Relaxed structures from a DFT study of CO2 adsorbed on Ge(100)-(2×1), with one Cl on each dimer atom

They can include metastable forms and reference structures, such as a clean host or a free molecule. Learned potentials proposed many of the starting structures, and made any amorphous part.

A slab (CCl8Ge56H16O2), relaxed in r2SCAN+rVV10 with the first 32 atoms held:
83
Lattice="11.3135 0 0 0 11.3135 0 0 0 28" pbc="T T F"
H 3.676 0.848 5.005
H 9.331 0.846 5
H 4.809 1.98 5.005
H 10.467 1.982 5
H 0.846 3.675 5
H 6.505 3.676 5.005
H 1.982 4.811 5
H 7.637 4.809 5.005
H 3.675 6.503 5
H 9.333 6.505 5.005
H 4.811 7.639 5
H 10.465 7.637 5.005
H 0.848 9.333 5.005
H 6.503 9.331 5
H 1.98 10.465 5.005
H 7.639 10.467 5
Ge 2.828 0 5.937
Ge 8.485 0 5.937
Ge 0 2.828 5.937
Ge 5.657 2.828 5.937
Ge 2.828 5.657 5.937
Ge 8.485 5.657 5.937
Ge 0 8.485 5.937
Ge 5.657 8.485 5.937
Ge 1.414 1.414 7.351
Ge 7.071 1.414 7.351
Ge 4.243 4.243 7.351
Ge 9.899 4.243 7.351
Ge 1.414 7.071 7.351
Ge 7.071 7.071 7.351
Ge 4.243 9.899 7.351
Ge 9.899 9.899 7.351
Ge 11.294 0.02 8.758
Ge 2.809 2.848 8.757
Ge 8.504 2.809 8.757
Ge 0.019 5.637 8.757
Ge 5.638 5.676 8.758
Ge 2.848 8.466 8.757
Ge 8.466 8.504 8.758
Ge 5.676 11.294 8.757
Ge 4.242 1.414 10.092
Ge 7.071 4.243 10.093
Ge 9.899 7.071 10.094
Ge 1.415 9.9 10.093
Ge 9.899 1.415 10.243
Ge 1.413 4.242 10.243
Ge 4.242 7.071 10.242
Ge 7.071 9.9 10.242
Ge 2.828 0.001 11.467
Ge 5.656 2.828 11.465
Ge 8.486 5.656 11.468
Ge 0.001 8.485 11.466
Ge 8.484 0.001 11.696
Ge -0.001 2.83 11.699
Ge 2.827 5.657 11.696
Ge 5.656 8.486 11.696
Ge 1.477 1.352 13.01
Ge 7.007 1.478 13.008
Ge 4.304 4.178 13.005
Ge 9.835 4.307 13.014
Ge 7.133 7.009 13.007
Ge 1.35 7.135 13.009
Ge 9.964 9.838 13.005
Ge 4.179 9.963 13.009
Ge 5.135 0.522 14.264
Ge 3.351 2.306 14.263
Ge 7.963 3.349 14.267
Ge 6.178 5.133 14.256
Ge 10.793 6.18 14.267
Ge 9.009 7.964 14.256
Ge 2.307 9.007 14.263
Ge 0.523 10.791 14.263
Cl 2.83 2.83 16.282
Cl 8.477 2.824 16.284
Cl 0.004 5.668 16.285
Cl 5.623 5.671 16.268
Cl 2.83 8.488 16.283
Cl 8.472 8.519 16.268
Cl 0 11.31 16.283
Cl 5.655 11.312 16.283
O 8.539 5.628 18.412
C 7.733 6.403 18.723
O 6.928 7.177 19.04
